Relaxed structures from a DFT study of gaseous Bi(vinyl)2; name: divinylbismuth

They can include metastable forms and fragments. An ion may have rearranged or come apart. Learned potentials proposed many of the starting structures.

The neutral form of Bi(vinyl)2 (1 Bi, 4 C and 6 H atoms, doublet), relaxed in ωB97X-D3(BJ):
11
pbc="F F F"
Bi -0.199 -1.187 -0.551
C -2.014 1.012 -1.82
C -1.07 0.798 -0.906
H -2.441 1.998 -1.99
H -2.407 0.212 -2.443
H -0.711 1.632 -0.306
C 1.97 -1.286 1.692
C 1.123 -0.48 1.055
H 2.624 -0.927 2.483
H 2.05 -2.344 1.453
H 1.077 0.571 1.334

The cation of Bi(vinyl)2 (1 Bi, 4 C and 6 H atoms, charge +1, singlet), relaxed in ωB97X-D3(BJ):
11
pbc="F F F"
Bi -0.181 -1.037 -0.47
C -2.006 0.943 -1.82
C -1.07 0.877 -0.866
H -2.498 1.879 -2.073
H -2.324 0.073 -2.391
H -0.768 1.76 -0.311
C 1.942 -1.318 1.649
C 1.151 -0.395 1.088
H 2.641 -1.063 2.441
H 1.931 -2.362 1.345
H 1.181 0.642 1.407

The anion of Bi(vinyl)2 (1 Bi, 4 C and 6 H atoms, charge -1, singlet), relaxed in ωB97X-D3(BJ):
11
pbc="F F F"
Bi -0.231 -1.346 -0.614
C -2.021 1.07 -1.804
C -1.079 0.684 -0.937
H -2.363 2.103 -1.874
H -2.497 0.367 -2.488
H -0.66 1.459 -0.29
C 1.992 -1.232 1.732
C 1.1 -0.568 0.989
H 2.596 -0.741 2.497
H 2.162 -2.301 1.609
H 1.001 0.504 1.181
